Relaxed point defects in CaTi2O5 (Pmmn)

Each is one defect in a periodic cell, named by the atoms that it adds and removes. Nearby atoms may have rearranged, and its site needn't be the most stable one. Unless it was free, the lattice is the bulk crystal's, which may come from another functional.

K in place of one Ca atom (Ca11KO60Ti24, charge +1), loosely relaxed in r2SCAN:
96
Lattice="0 0 9.8044 10.8216 0 0 0 11.5994 0" pbc="T T T"
O 0.931 7.221 0.245
O 4.484 7.233 0.227
O 8.111 7.281 0.216
O 8.112 10.12 0.219
O 0.93 10.179 0.249
O 4.485 10.167 0.229
K 0.793 2.896 0.618
Ca 8.118 2.897 0.716
Ca 4.694 2.897 0.875
Ti 0.911 6.926 1.949
Ti 4.521 6.928 1.926
Ti 8.129 6.94 1.903
Ti 4.521 10.47 1.928
Ti 8.13 10.458 1.906
Ti 0.911 10.472 1.953
O 8.119 0.84 2.328
O 4.532 0.878 2.332
O 4.532 4.92 2.332
O 8.12 4.958 2.325
O 0.914 0.86 2.43
O 2.818 2.898 2.434
O 6.391 2.898 2.383
O 9.8 2.898 2.431
O 0.914 4.937 2.423
O 2.725 6.669 2.615
O 6.322 6.7 2.604
O 9.927 6.693 2.601
O 0.924 8.698 2.632
O 4.503 8.698 2.607
O 8.132 8.698 2.618
O 2.726 10.728 2.618
O 6.322 10.697 2.608
O 9.927 10.705 2.605
Ti 6.347 1.094 3.026
Ti 9.91 1.12 3.041
Ti 6.347 4.704 3.023
Ti 9.911 4.677 3.035
Ti 2.716 1.122 3.074
Ti 2.715 4.676 3.07
Ca 2.716 8.698 4.216
Ca 6.326 8.698 4.188
Ca 9.911 8.698 4.213
O 6.341 1.432 4.714
O 9.894 1.42 4.741
O 6.341 4.37 4.71
O 9.894 4.382 4.737
O 2.709 1.373 4.783
O 2.708 4.428 4.779
O 4.521 7.283 5.125
O 8.1 7.273 5.128
O 4.523 10.117 5.121
O 8.099 10.127 5.125
O 0.904 7.271 5.157
O 0.904 10.128 5.154
Ca 0.775 2.903 5.493
Ca 4.608 2.904 5.458
Ca 8.112 2.902 5.583
O 2.681 2.903 6.846
Ti 0.889 6.94 6.839
Ti 4.517 6.95 6.807
Ti 8.095 6.943 6.811
Ti 0.89 10.462 6.835
Ti 4.519 10.452 6.802
Ti 8.095 10.46 6.808
O 4.517 0.902 7.083
O 4.516 4.901 7.09
O 0.905 0.91 7.234
O 8.077 0.872 7.166
O 6.3 2.902 7.184
O 9.903 2.902 7.207
O 0.906 4.893 7.238
O 8.078 4.931 7.168
O 2.714 6.585 7.486
O 6.287 6.683 7.516
O 9.911 6.685 7.478
O 4.444 8.702 7.531
O 8.099 8.702 7.524
O 6.287 10.719 7.513
O 9.911 10.717 7.473
O 2.714 10.818 7.48
Ti 2.729 1.204 7.578
Ti 2.729 4.597 7.586
O 0.955 8.702 7.554
Ti 6.306 1.14 7.883
Ti 9.847 1.125 7.88
Ti 6.307 4.663 7.887
Ti 9.847 4.678 7.884
Ca 6.306 8.701 9.132
Ca 9.91 8.702 9.136
Ca 2.707 8.701 9.194
O 2.974 2.154 9.258
O 2.974 3.641 9.262
O 9.664 1.353 9.553
O 6.289 1.458 9.574
O 6.291 4.341 9.576
O 9.661 4.445 9.556

K in place of one Ca atom (Ca23KO120Ti48, charge -1), relaxed in r2SCAN:
192
Lattice="-10.8216 0 -9.8044 -10.8216 0 9.8044 0 11.5994 -9.8044" pbc="T T T"
Ti -9.922 10.473 -17.673
O -11.733 10.708 -17.01
Ca -11.726 8.699 -15.393
O -9.92 7.248 -14.466
O -13.526 10.129 -14.479
O -9.919 10.115 -14.465
Ti -13.543 6.936 -12.817
Ti -9.919 6.914 -12.776
Ti -9.917 10.45 -12.777
Ti -17.118 10.465 -12.813
Ti -13.523 10.459 -12.79
Ti -6.314 10.46 -12.791
O -9.92 4.926 -12.307
O -11.745 6.688 -12.135
O -8.094 6.688 -12.133
O -13.534 8.696 -12.089
O -9.918 8.684 -12.071
O -6.305 8.697 -12.088
O -15.321 10.715 -12.104
O -11.72 10.713 -12.1
O -8.115 10.714 -12.098
O -4.515 10.716 -12.105
Ti -11.781 4.682 -11.729
Ca -15.33 8.698 -10.488
Ca -11.731 8.676 -10.489
Ca -8.109 8.677 -10.488
Ca -4.509 8.701 -10.489
O -11.995 4.446 -10.058
O -7.845 4.445 -10.062
O -9.921 7.248 -9.565
O -17.145 7.268 -9.574
O -13.544 7.279 -9.576
O -6.297 7.281 -9.576
O -17.117 10.118 -9.576
O -13.518 10.129 -9.575
O -9.921 10.116 -9.573
O -6.322 10.131 -9.574
O -2.721 10.12 -9.575
K -9.919 2.898 -9.334
Ca -13.55 2.899 -9.119
Ti -17.143 6.935 -7.885
Ti -13.533 6.93 -7.889
Ti -9.923 6.925 -7.87
Ti -6.311 6.932 -7.89
Ti -2.704 6.937 -7.886
Ti -17.131 10.467 -7.89
Ti -13.523 10.462 -7.886
Ti -9.922 10.459 -7.886
Ti -6.32 10.464 -7.885
Ti -2.71 10.469 -7.889
O -13.543 0.857 -7.479
O -15.347 2.9 -7.526
O -11.825 2.899 -7.455
O -8.012 2.899 -7.456
O -17.146 4.922 -7.504
O -13.544 4.942 -7.48
O -6.298 4.944 -7.483
O -9.918 0.852 -7.416
O -9.92 4.947 -7.418
O -18.947 6.678 -7.197
O -15.344 6.686 -7.205
O -11.734 6.69 -7.206
O -8.11 6.691 -7.206
O -4.501 6.688 -7.203
O -20.743 8.698 -7.171
O -17.137 8.698 -7.182
O -13.527 8.699 -7.183
O -9.922 8.701 -7.171
O -6.316 8.701 -7.182
O -2.706 8.7 -7.183
O -18.93 10.708 -7.206
O -15.321 10.711 -7.203
O -11.72 10.72 -7.196
O -8.124 10.721 -7.197
O -4.521 10.713 -7.204
Ti -11.724 1.143 -6.8
Ti -8.111 1.143 -6.801
Ti -15.336 4.669 -6.821
Ti -11.726 4.656 -6.802
Ti -8.112 4.656 -6.803
Ti -4.508 4.67 -6.82
Ca -18.937 8.698 -5.589
Ca -15.331 8.698 -5.603
Ca -11.725 8.699 -5.589
Ca -8.116 8.7 -5.589
Ca -4.51 8.701 -5.603
O -15.327 1.469 -5.133
O -11.722 1.455 -5.102
O -8.113 1.455 -5.103
O -4.512 1.469 -5.132
O -18.953 4.33 -5.134
O -15.328 4.331 -5.133
O -11.722 4.346 -5.103
O -8.114 4.346 -5.104
O -4.513 4.332 -5.132
O -17.123 7.278 -4.695
O -13.526 7.27 -4.674
O -9.919 7.284 -4.66
O -6.313 7.27 -4.675
O -2.719 7.279 -4.699
O -17.135 10.129 -4.675
O -13.54 10.12 -4.699
O -6.301 10.121 -4.695
O -9.919 10.151 -4.662
Ca -17.127 2.901 -4.225
Ca -13.513 2.901 -4.232
Ca -9.918 2.901 -4.224
Ca -6.323 2.901 -4.23
Ca -2.711 2.901 -4.222
Ti -17.118 6.935 -3.008
Ti -13.523 6.94 -2.984
Ti -9.916 6.95 -2.971
Ti -6.313 6.94 -2.986
Ti -13.543 10.464 -3.013
Ti -9.918 10.485 -2.973
O -17.099 0.873 -2.683
O -2.736 0.872 -2.683
O -17.099 4.927 -2.681
O -2.736 4.929 -2.682
O -13.516 0.874 -2.615
O -9.917 0.87 -2.602
O -6.318 0.874 -2.613
O -18.921 2.9 -2.612
O -15.314 2.901 -2.635
O -11.715 2.901 -2.618
O -8.12 2.901 -2.618
O -4.521 2.9 -2.634
O -0.918 2.9 -2.606
O -13.516 4.926 -2.614
O -9.916 4.931 -2.602
O -6.317 4.926 -2.613
O -15.321 6.684 -2.3
O -11.72 6.687 -2.295
O -8.114 6.686 -2.293
O -4.515 6.684 -2.3
O -13.533 8.704 -2.284
O -9.918 8.716 -2.266
O -6.305 8.703 -2.284
O -11.745 10.711 -2.332
O -8.094 10.712 -2.329
Ti -18.877 1.121 -1.93
Ti -15.316 1.134 -1.936
Ti -11.718 1.132 -1.925
Ti -8.116 1.132 -1.924
Ti -4.516 1.134 -1.934
Ti -18.878 4.68 -1.929
Ti -15.316 4.667 -1.935
Ti -11.717 4.669 -1.924
Ti -8.115 4.669 -1.923
Ti -4.516 4.666 -1.934
Ca -11.731 8.724 -0.685
Ca -8.109 8.723 -0.683
O -18.665 1.355 -0.259
O -1.173 1.352 -0.255
O -15.3 1.466 -0.248
O -11.722 1.466 -0.235
O -8.119 1.466 -0.235
O -4.537 1.466 -0.247
O -15.3 4.335 -0.247
O -11.72 4.335 -0.235
O -8.118 4.334 -0.235
O -4.537 4.334 -0.246
O -13.519 7.27 0.229
O -9.922 7.284 0.231
O -9.921 10.151 0.24
Ca -17.109 2.9 0.683
Ca -13.522 2.901 0.682
Ca -9.922 2.9 0.676
Ca -6.319 2.9 0.681
Ti -9.924 6.94 1.918
O -17.118 0.856 2.322
O -13.52 0.877 2.3
O -9.923 0.878 2.287
O -6.323 0.878 2.301
O -15.317 2.9 2.28
O -11.721 2.9 2.275
O -8.124 2.9 2.272
O -13.522 4.924 2.3
O -9.924 4.922 2.287
O -11.722 6.679 2.607
Ti -15.328 1.13 2.985
Ti -11.72 1.135 2.985
Ti -8.125 1.136 2.982
Ti -4.513 1.131 2.984
Ti -11.722 4.665 2.984
Ti -8.126 4.665 2.982
O -11.711 1.471 4.673
O -8.131 1.472 4.67
O -11.711 4.329 4.672
Ca -9.922 2.901 5.634
O -9.919 0.874 7.301
Ti -11.781 1.118 7.878
